Relaxed structures: I4/mcm CsN3(112) on P2/c ScTaO4(110)

2 cells of CsN3(112) on 3 of ScTaO4(110), with [1-10] along [1-1-1]; the film is strained by +3.3% and −1.3% in the plane and +0.9% along its normal. The learned potential PET-MAD placed the film on the substrate, for up to three pairs of terminations. DFT then relaxed up to 6 Å on each side of the interface, with the rest of the substrate held and the rest of the film rigid, and the same atoms of each slab alone.

The interface (24 Cs, 72 N, 120 O, 30 Sc and 30 Ta atoms), relaxed in r2SCAN+rVV10:
276
Lattice="-5.2306 7.4342 0 -10.0947 -7.4342 0 0 0 50.4" pbc="T T F"
O -13.961 0.898 7.193
O -8.853 0.898 7.193
O -3.744 0.897 7.193
O -8.272 -3.087 7.256
O -8.394 4.347 7.256
O -3.286 4.347 7.256
Sc -13.607 -1.08 7.826
Sc -8.499 -1.08 7.826
Sc -3.39 -1.08 7.826
Ta -8.75 -4.794 7.936
Ta -8.872 2.64 7.936
Ta -3.764 2.64 7.936
O -10.478 -4.412 8.349
O -10.6 3.022 8.349
O -5.492 3.022 8.349
O -11.852 -0.518 8.447
O -6.743 -0.518 8.447
O -1.635 -0.518 8.447
O -7.862 -5.075 9.571
O -9.484 -1.401 9.584
O -4.376 -1.401 9.584
O -7.985 2.359 9.571
O -2.876 2.359 9.571
O -4.498 6.033 9.584
Sc -11.178 -4.242 10.22
Sc -6.069 -4.242 10.22
Ta -11.176 -0.512 10.172
Ta -6.068 -0.512 10.172
Ta -0.959 -0.512 10.172
Sc -6.192 3.192 10.22
O -10.323 -6.221 10.42
O -10.445 1.213 10.42
O -5.337 1.213 10.42
O -12.088 -2.404 10.455
O -6.98 -2.404 10.455
O -7.102 5.03 10.455
O -12.821 -0.11 11.225
O -7.713 -0.11 11.225
O -2.604 -0.11 11.225
O -9.427 -3.717 11.272
O -9.549 3.717 11.272
O -4.441 3.718 11.272
Sc -8.599 -5.752 11.486
Ta -13.732 -2.025 11.487
Ta -8.623 -2.025 11.487
Ta -3.515 -2.025 11.487
Sc -8.721 1.682 11.486
Sc -3.613 1.682 11.486
O -10.252 -1.052 12.017
O -5.144 -1.052 12.017
O -5.266 6.382 12.017
O -6.876 -4.759 12.14
O -6.998 2.675 12.14
O -1.889 2.675 12.14
O -12.98 -2.106 13.214
O -7.872 -2.107 13.214
O -7.994 5.328 13.214
O -9.557 -5.807 13.314
O -9.679 1.627 13.314
O -4.571 1.627 13.314
Ta -11.189 -4.819 13.85
Ta -11.311 2.616 13.85
Ta -6.202 2.616 13.85
Sc -11.25 -1.102 13.851
Sc -6.141 -1.102 13.851
Sc -6.263 6.332 13.851
O -10.426 -3.1 14.055
O -5.317 -3.1 14.055
O -12.234 0.713 14.088
O -7.125 0.713 14.088
O -2.017 0.713 14.088
O -5.439 4.334 14.055
O -7.712 -4.454 14.913
O -14.628 -0.641 14.946
O -9.52 -0.641 14.946
O -4.411 -0.641 14.946
O -7.834 2.98 14.913
O -2.725 2.98 14.913
Ta -8.634 -6.356 15.151
Sc -8.696 -2.638 15.15
Sc -3.587 -2.638 15.15
Ta -8.757 1.078 15.151
Ta -3.648 1.078 15.151
Sc -3.709 4.796 15.15
O -10.266 -5.368 15.687
O -10.388 2.066 15.687
O -5.28 2.066 15.687
O -12.074 -1.634 15.787
O -6.965 -1.634 15.787
O -7.087 5.8 15.787
O -13.102 0.995 16.88
O -7.994 0.995 16.88
O -2.885 0.995 16.88
O -9.679 -2.705 16.98
O -4.571 -2.705 16.98
O -4.693 4.729 16.98
Sc -11.25 -5.435 17.516
Ta -11.311 -1.717 17.516
Ta -6.202 -1.717 17.516
Sc -11.372 1.999 17.516
Sc -6.263 1.999 17.516
Ta -6.325 5.717 17.516
O -10.548 0.002 17.721
O -5.439 0.002 17.721
O -0.331 0.002 17.721
O -12.234 -3.619 17.753
O -7.125 -3.619 17.753
O -7.247 3.815 17.753
O -9.52 -4.974 18.612
O -12.942 -1.353 18.579
O -7.834 -1.353 18.579
O -2.725 -1.353 18.579
O -9.642 2.46 18.612
O -4.533 2.46 18.612
Ta -8.757 -3.255 18.817
Sc -13.926 0.463 18.816
Sc -8.818 0.463 18.816
Sc -3.709 0.463 18.816
Ta -8.879 4.179 18.817
Ta -3.77 4.179 18.817
O -10.388 -2.266 19.352
O -5.28 -2.267 19.352
O -5.402 5.168 19.352
O -12.196 1.467 19.452
O -7.087 1.467 19.452
O -1.979 1.467 19.452
O -7.964 -3.325 20.532
O -2.976 4.094 20.516
O -9.82 0.449 20.632
O -4.708 0.393 20.622
O -8.114 4.095 20.556
O -9.655 -7.032 20.665
Sc -11.381 -2.316 21.171
Sc -6.233 -2.319 21.179
Ta -11.469 1.424 21.185
Ta -6.317 1.39 21.165
Ta -1.187 1.368 21.178
Sc -6.368 5.077 21.2
O -5.529 3.091 21.335
O -10.516 -4.367 21.432
O -2.114 -0.553 21.438
O -12.349 -0.505 21.441
O -7.25 -0.518 21.443
O -10.653 3.112 21.425
O -9.663 -1.862 22.212
O -2.833 1.738 22.22
O -7.847 -5.671 22.269
O -4.502 -1.87 22.254
O -7.911 1.75 22.315
O -4.648 5.557 22.28
Ta -8.93 -0.15 22.425
Sc -3.785 3.564 22.399
Sc -8.759 -3.82 22.502
Ta -13.982 -0.165 22.548
Ta -3.748 -0.147 22.479
Sc -8.902 3.597 22.538
O -12.191 -2.901 23.039
O -5.4 0.842 22.991
O -10.555 0.873 23.013
O -10.422 -6.698 23.091
O -7.02 -2.826 23.111
O -7.08 4.352 23.179
O -8.426 -0.186 24.209
O -3.133 -0.237 24.214
O -9.524 -3.638 24.325
O -13.214 -0.173 24.257
O -4.448 3.565 24.313
O -9.744 3.805 24.431
Sc -6.652 0.581 24.534
Ta -11.325 -3.447 24.647
Sc -11.593 0.882 24.725
Ta -6.208 -3.049 24.797
Ta -6.11 4.087 24.801
Sc -1.402 0.348 24.876
O -6.982 -4.787 25.079
O -6.066 -1.188 25.28
O -1.69 2.31 25.295
O -6.015 5.898 25.278
O -6.886 2.396 25.367
O -11.543 -2.251 25.975
N -10.667 0.599 26.694
N -6.41 -3.181 27.081
N -5.582 4.009 27.141
N -1.485 0.281 27.237
Cs -13.754 -0.926 27.287
N -9.951 -0.061 27.368
Cs -8.702 3.127 27.592
N -4.841 3.193 27.583
N -7.071 -3.948 27.702
N -2.161 -0.457 27.856
Cs -5.891 -0.328 28.026
N -4.104 2.422 28.048
Cs -10.972 -4.262 28.073
N -9.249 -0.65 28.081
N -7.709 -4.674 28.343
N -2.837 -1.172 28.495
N -11.903 -2.084 30.167
N -6.891 1.713 30.159
N -14.491 -0.022 30.586
Cs -11.339 0.963 30.569
Cs -6.244 4.721 30.605
N -9.911 -6.487 30.745
N -4.939 -2.728 30.744
Cs -8.786 -2.544 30.728
N -9.518 3.727 30.687
N -5.593 -1.748 30.807
Cs -3.73 1.115 30.806
N -10.56 -5.516 30.908
N -12.593 -2.67 30.919
N -7.564 1.099 30.904
N -8.24 0.486 31.651
N -3.192 4.179 31.672
N -7.441 -4.472 32.69
N -2.394 -0.755 32.69
Cs -11.476 -4.945 33.801
N -7.705 -4.835 33.781
N -9.839 -2.193 33.768
Cs -6.429 -1.228 33.801
N -10.315 -1.111 33.781
N -2.657 -1.118 33.781
Cs -14.202 -1.004 33.762
N -10.794 -0.029 33.793
N -4.791 1.524 33.768
N -5.268 2.607 33.781
Cs -9.154 2.713 33.762
N -5.747 3.688 33.793
N -7.968 -5.199 34.873
N -2.921 -1.481 34.873
N -12.934 -2.875 35.728
N -7.887 0.843 35.728
N -11.057 -5.865 36.832
N -5.53 -3.23 36.819
Cs -9.417 -3.124 36.8
N -6.01 -2.148 36.832
Cs -11.922 0.37 36.84
N -8.151 0.48 36.82
N -0.483 0.487 36.819
Cs -4.37 0.593 36.8
N -10.284 3.121 36.806
Cs -6.875 4.087 36.84
N -3.103 4.197 36.82
N -5.237 6.838 36.806
N -8.414 0.116 37.911
N -3.367 3.833 37.911
N -7.599 -4.773 39.054
N -2.552 -1.056 39.054
N -8.291 -5.309 39.838
N -3.243 -1.592 39.838
N -10.193 -2.57 39.899
N -10.896 -1.629 39.891
N -11.599 -0.687 39.867
N -5.145 1.147 39.899
Cs -9.718 2.098 39.932
N -5.849 2.088 39.891
N -6.552 3.03 39.867
Cs -4.67 5.815 39.932
Cs -7.022 -1.621 39.997
Cs -1.975 2.096 39.997
N -8.981 -5.846 40.626
N -3.933 -2.129 40.626
N -12.685 -2.932 42.259
N -7.638 0.785 42.259
N -8.58 0.132 42.539
N -3.532 3.85 42.539
N -9.52 -0.52 42.786
N -10.869 2.818 42.802
N -4.473 3.197 42.786
N -5.822 6.535 42.802
Cs -9.669 -3.578 42.89
Cs -12.547 0.088 42.884
Cs -4.622 0.139 42.89
Cs -7.5 3.806 42.884
N -6.039 -3.521 42.962
N -0.992 0.196 42.962
N -6.451 -2.433 43.12
N -1.403 1.284 43.12

The strained slab of I4/mcm CsN3(112) alone (24 Cs and 72 N atoms), relaxed in r2SCAN+rVV10:
96
Lattice="-5.2306 7.4342 0 -10.0947 -7.4342 0 0 0 28.8" pbc="T T F"
N -9.362 -1.884 6.585
N -4.306 1.844 6.599
N -9.801 -0.8 6.731
N -4.76 2.924 6.729
Cs -11.244 -4.452 6.885
Cs -13.607 -0.699 6.869
Cs -6.202 -0.726 6.88
N -10.234 0.289 6.879
Cs -8.562 3.021 6.867
N -5.207 4.009 6.863
N -6.337 -3.775 7.12
N -1.288 -0.066 7.137
N -7.293 -4.448 7.225
N -2.249 -0.732 7.23
N -8.249 -5.122 7.373
N -3.211 -1.401 7.365
N -11.896 -2.159 9.07
N -6.85 1.562 9.07
Cs -8.786 -2.654 9.695
Cs -3.741 1.064 9.7
Cs -6.273 4.796 9.746
N -9.94 -6.377 9.849
N -10.637 -5.429 9.849
N -4.897 -2.657 9.846
N -5.595 -1.709 9.844
Cs -11.318 1.077 9.75
N -12.571 -2.692 9.879
N -14.473 0.107 9.855
N -7.524 1.027 9.879
N -9.43 3.828 9.854
N -8.197 0.493 10.684
N -3.151 4.21 10.682
N -7.381 -4.379 11.787
N -2.334 -0.662 11.787
Cs -11.416 -4.851 12.898
N -7.645 -4.742 12.878
N -9.779 -2.1 12.865
Cs -6.369 -1.134 12.898
N -10.255 -1.017 12.878
N -2.597 -1.024 12.878
Cs -14.142 -0.911 12.859
N -10.735 0.065 12.89
N -4.731 1.617 12.865
N -5.208 2.7 12.878
Cs -9.094 2.806 12.859
N -5.687 3.782 12.89
N -7.908 -5.105 13.97
N -2.861 -1.388 13.97
N -12.874 -2.781 14.825
N -7.827 0.936 14.825
N -10.997 -5.772 15.929
N -5.47 -3.137 15.916
Cs -9.357 -3.031 15.897
N -5.95 -2.055 15.929
Cs -11.862 0.463 15.937
N -8.091 0.573 15.917
N -0.423 0.58 15.916
Cs -4.31 0.687 15.897
N -10.225 3.215 15.903
Cs -6.815 4.18 15.937
N -3.043 4.29 15.917
N -5.177 6.932 15.903
N -8.354 0.21 17.008
N -3.307 3.927 17.008
N -7.54 -4.68 18.151
N -2.492 -0.963 18.151
N -8.231 -5.216 18.935
N -3.183 -1.498 18.935
N -10.133 -2.477 18.996
N -10.836 -1.536 18.988
N -11.539 -0.593 18.964
N -5.085 1.24 18.996
Cs -9.658 2.192 19.029
N -5.789 2.181 18.988
N -6.492 3.124 18.964
Cs -4.61 5.909 19.029
Cs -6.962 -1.527 19.094
Cs -1.915 2.19 19.094
N -8.921 -5.753 19.723
N -3.873 -2.036 19.723
N -12.625 -2.839 21.356
N -7.578 0.878 21.356
N -8.52 0.226 21.636
N -3.473 3.943 21.636
N -9.46 -0.426 21.883
N -10.809 2.911 21.899
N -4.413 3.291 21.883
N -5.762 6.628 21.899
Cs -9.609 -3.485 21.987
Cs -12.488 0.182 21.981
Cs -4.562 0.232 21.987
Cs -7.44 3.899 21.981
N -5.979 -3.428 22.059
N -0.932 0.289 22.059
N -6.391 -2.339 22.217
N -1.343 1.378 22.217
